Relaxed point defects in BeGeN2 (I-42d)

Each is one defect in a periodic cell, named by the atoms that it adds and removes. Nearby atoms may have rearranged, and its site needn't be the most stable one. Unless it was free, the lattice is the bulk crystal's, which may come from another functional.

Ga in place of one Ge atom (Be24GaGe23N48, charge -1), loosely relaxed in r2SCAN:
96
Lattice="-6.2657 -6.2657 -4.2143 6.2657 -6.2657 -4.2143 4.1771 -4.1771 8.4286" pbc="T T T"
N 0.957 -11.491 -7.377
Be -0.019 -10.457 -6.315
N -1.062 -11.361 -5.292
N 1.046 -9.49 -5.27
Be 2.079 -10.455 -4.198
Ge -4.178 -8.352 -4.217
Ge -0.001 -8.365 -4.216
Ge 4.182 -8.347 -4.209
Be -2.091 -6.272 -4.217
Be 6.264 -6.264 -4.211
N 3.044 -13.577 -3.164
N -1.134 -9.4 -3.161
N 3.051 -9.391 -3.162
N -3.038 -7.307 -3.17
N 1.132 -7.315 -3.164
N 5.315 -7.304 -3.163
N -1.135 -5.225 -3.162
N 3.036 -5.227 -3.17
N 1.172 -11.468 -3.142
Be 2.079 -12.512 -2.118
Ge 0.019 -10.458 -2.127
Ge 4.175 -10.438 -2.105
Be -2.087 -8.359 -2.114
Be 2.092 -8.353 -2.105
Be 6.285 -8.345 -2.099
Ge -4.192 -6.286 -2.091
Ge 0.001 -6.27 -2.11
Ge 4.194 -6.247 -2.094
Be -2.093 -4.181 -2.106
Be 2.089 -4.18 -2.114
N 1.041 -13.486 -1.057
N -3.125 -9.316 -1.058
N 5.222 -9.31 -1.054
N -1.045 -7.4 -1.055
N 3.135 -7.399 -1.059
N 7.33 -7.438 -1.077
N -3.131 -5.133 -1.059
N 1.043 -5.135 -1.058
N -1.045 -3.222 -1.055
N 3.124 -3.218 -1.061
N 3.141 -11.577 -1.048
N 1.04 -9.303 -1.049
Be 4.176 -12.529 -0.001
Ge -2.083 -10.446 -0.009
Ge 2.085 -10.442 -0.004
Ge 6.267 -10.435 0
Be 0.002 -8.356 -0.003
Be 4.187 -8.341 0.017
Be 8.342 -8.345 -0.02
Ge -2.096 -6.266 -0.002
Ge 2.096 -6.268 -0.005
Ga 6.266 -6.267 -0.001
Be 0.002 -4.179 -0.003
Be 4.189 -4.189 -0.021
N 3.222 -13.569 1.039
N 0.95 -11.489 1.05
N 3.221 -5.222 1.048
N 0.954 -3.142 1.043
N 5.136 -11.488 1.053
N -0.954 -9.399 1.053
N 3.216 -9.407 1.055
N 7.4 -9.399 1.056
N 0.955 -7.307 1.053
N 5.095 -7.33 1.075
N -0.956 -5.221 1.052
Ge 2.088 -12.535 2.102
Ge 6.265 -12.534 2.111
Be 0 -10.444 2.104
Be 4.178 -10.445 2.107
Be 8.352 -10.437 2.104
Ge -2.093 -8.353 2.102
Ge 2.09 -8.355 2.104
Ge 6.248 -8.34 2.091
Be 0 -6.265 2.106
Be 4.189 -6.285 2.095
Ge 2.092 -4.177 2.103
N -1.047 -11.395 3.157
N 3.134 -11.402 3.158
N 7.313 -11.397 3.158
N 1.042 -9.489 3.159
N 5.222 -9.497 3.164
N 9.399 -9.487 3.16
N -1.042 -7.223 3.159
N 3.123 -7.221 3.168
N 1.043 -5.31 3.16
N 5.227 -5.314 3.158
Be 6.265 -10.441 4.212
Ge 0 -8.358 4.22
Ge 4.176 -8.359 4.209
Ge 8.346 -8.354 4.209
Be 2.087 -6.267 4.213
Be 6.265 -6.268 4.205
N 1.134 -7.308 5.268
N 5.308 -7.312 5.264
N 3.044 -5.22 5.265
Ge 4.176 -6.267 6.319

Ga in place of one Ge atom (Be24GaGe23N48, charge +1, atomic moments summing to 1.6 μB), loosely relaxed in r2SCAN:
96
Lattice="-6.2657 -6.2657 -4.2143 6.2657 -6.2657 -4.2143 4.1771 -4.1771 8.4286" pbc="T T T"
N 0.951 -11.488 -7.372
Be 0.001 -10.453 -6.32
N -1.07 -11.355 -5.283
N 1.047 -9.486 -5.267
Ga 0.009 -12.536 -4.23
Be 2.083 -10.455 -4.223
Be -2.083 -10.445 -4.224
Ge -0.003 -8.357 -4.213
Ge 4.183 -8.353 -4.218
Be 2.092 -6.276 -4.214
N 3.039 -13.577 -3.163
N -1.134 -9.398 -3.162
N 3.048 -9.388 -3.153
N -3.039 -7.311 -3.167
N 1.135 -7.311 -3.163
N 5.315 -7.305 -3.159
N -1.136 -5.226 -3.161
N 3.038 -5.222 -3.166
N 1.166 -11.461 -3.131
Be 2.085 -12.541 -2.122
Ge 0.005 -10.44 -2.11
Ge 4.182 -10.447 -2.112
Be -2.086 -8.357 -2.107
Be 2.084 -8.357 -2.112
Be 6.28 -8.362 -2.113
Ge -4.182 -6.279 -2.103
Ge -0.001 -6.271 -2.106
Ge 4.187 -6.259 -2.101
Be -2.087 -4.178 -2.113
Be 2.088 -4.182 -2.109
N 1.039 -13.485 -1.057
N -3.127 -9.315 -1.059
N 5.221 -9.307 -1.052
N -1.047 -7.402 -1.054
N 3.138 -7.396 -1.053
N 7.324 -7.432 -1.07
N -3.137 -5.134 -1.053
N 1.044 -5.134 -1.059
N -1.045 -3.223 -1.057
N 3.122 -3.216 -1.062
N 3.137 -11.572 -1.05
N 1.045 -9.295 -1.047
Be 4.181 -12.54 -0.001
Ge -2.084 -10.442 -0.002
Ge 2.082 -10.442 -0.004
Ge 6.266 -10.448 -0.005
Be -0.002 -8.352 0.001
Be 4.185 -8.351 -0.011
Ge -2.089 -6.269 0
Ge 2.087 -6.263 -0.001
Be 0.002 -4.181 -0.006
Ge 2.085 -2.085 -0.003
N 3.218 -13.569 1.045
N 7.396 -9.399 1.049
N -0.954 -5.222 1.05
N 3.221 -5.22 1.049
N 0.952 -3.139 1.043
N 0.951 -11.484 1.051
N 5.133 -11.488 1.053
N -0.954 -9.397 1.054
N 3.223 -9.404 1.061
N 0.954 -7.307 1.053
N 5.089 -7.33 1.085
Ge 2.084 -12.53 2.105
Ge 6.268 -12.533 2.104
Be 4.177 -10.451 2.103
Be -0.001 -10.441 2.103
Be 8.357 -10.447 2.104
Ge -2.088 -8.355 2.103
Ge 2.083 -8.352 2.102
Ge 6.263 -8.354 2.1
Be 0 -6.264 2.106
Be 4.187 -6.265 2.093
Ge 2.088 -4.175 2.103
N -1.048 -11.393 3.159
N 3.134 -11.399 3.158
N 7.312 -11.395 3.159
N 1.044 -9.49 3.161
N 5.221 -9.498 3.164
N 9.395 -9.486 3.159
N -1.046 -7.221 3.162
N 3.125 -7.225 3.167
N 1.044 -5.313 3.157
N 5.225 -5.312 3.159
Be -2.086 -10.444 4.209
Be 2.09 -10.442 4.208
Ge 0.001 -8.356 4.214
Ge 4.178 -8.358 4.215
Ge 8.351 -8.357 4.211
Be 2.09 -6.258 4.212
Be 6.266 -6.269 4.208
Be 2.09 -2.096 4.199
N 1.135 -7.312 5.268
N 5.31 -7.31 5.263
N 3.042 -5.22 5.265
Ge 4.178 -6.264 6.319

Ga in place of one Ge atom (Be24GaGe23N48, atomic moments summing to 0.8 μB), loosely relaxed in r2SCAN:
96
Lattice="-6.2657 -6.2657 -4.2143 6.2657 -6.2657 -4.2143 4.1771 -4.1771 8.4286" pbc="T T T"
N 0.951 -11.489 -7.377
Be -0.012 -10.454 -6.322
N -1.057 -11.351 -5.289
N 1.043 -9.484 -5.269
Be -2.076 -10.451 -4.227
Be 2.076 -10.46 -4.22
Ge -4.177 -8.352 -4.217
Ge -0.002 -8.355 -4.214
Ge 4.182 -8.35 -4.22
Be -2.091 -6.268 -4.217
Be 2.087 -6.273 -4.212
N 3.04 -13.578 -3.163
N -1.131 -9.397 -3.161
N 3.048 -9.389 -3.156
N -3.037 -7.309 -3.17
N 1.135 -7.314 -3.158
N 5.314 -7.306 -3.162
N -1.137 -5.224 -3.161
N 3.041 -5.226 -3.165
N 1.173 -11.454 -3.133
Be 2.072 -12.544 -2.125
Ge 0.006 -10.446 -2.113
Ge 4.183 -10.442 -2.113
Be -2.089 -8.356 -2.11
Be 2.088 -8.353 -2.11
Be 6.283 -8.354 -2.113
Ge -4.188 -6.282 -2.104
Ge -0.003 -6.268 -2.108
Ge 4.196 -6.252 -2.097
Be -2.094 -4.182 -2.11
Be 2.09 -4.181 -2.109
N 1.04 -13.488 -1.058
N 3.135 -11.569 -1.054
N -3.125 -9.316 -1.057
N 5.223 -9.306 -1.053
N -1.046 -7.401 -1.053
N 3.142 -7.395 -1.052
N 7.329 -7.429 -1.073
N -3.137 -5.132 -1.057
N 1.045 -5.136 -1.058
N -1.046 -3.223 -1.057
N 3.126 -3.219 -1.06
N 1.047 -9.298 -1.045
Be 4.18 -12.54 -0.004
Ge 2.086 -10.44 0.001
Ge 6.269 -10.443 -0.003
Be -0.002 -8.352 0.001
Be 4.188 -8.349 0
Ge -2.095 -6.268 -0.005
Ge 2.094 -6.262 0.001
Ga 6.261 -6.28 -0.013
Be 0.004 -4.18 -0.007
N 3.22 -13.564 1.038
N 5.131 -11.486 1.049
N -0.957 -5.222 1.048
N 0.954 -3.141 1.043
N 0.953 -11.485 1.051
N -0.954 -9.398 1.054
N 3.225 -9.401 1.06
N 7.397 -9.399 1.054
N 0.957 -7.308 1.053
N 5.103 -7.32 1.084
N 3.227 -5.221 1.053
Ge 2.087 -12.534 2.105
Ge 6.265 -12.533 2.105
Be -0.002 -10.441 2.106
Be 4.178 -10.449 2.106
Be 8.352 -10.442 2.102
Ge -2.092 -8.356 2.105
Ge 2.089 -8.35 2.11
Ge 6.249 -8.355 2.098
Be 0.001 -6.265 2.105
Be 4.183 -6.281 2.099
Ge 2.093 -4.177 2.104
N -1.048 -11.396 3.159
N 3.133 -11.399 3.157
N 7.31 -11.397 3.158
N 1.043 -9.488 3.159
N 5.224 -9.5 3.17
N 9.394 -9.49 3.159
N -1.045 -7.221 3.157
N 3.126 -7.219 3.171
N 1.044 -5.311 3.157
N 5.23 -5.312 3.162
Be -2.087 -10.44 4.21
Ge -0.003 -8.358 4.216
Ge 4.176 -8.359 4.213
Ge 8.349 -8.357 4.211
Be 2.088 -6.266 4.214
Be 6.266 -6.271 4.208
Ge 4.179 -4.179 4.211
Be 2.078 -2.092 4.195
N 1.131 -7.309 5.266
N 5.312 -7.314 5.264
N 3.043 -5.222 5.266
Ge 4.179 -6.267 6.317
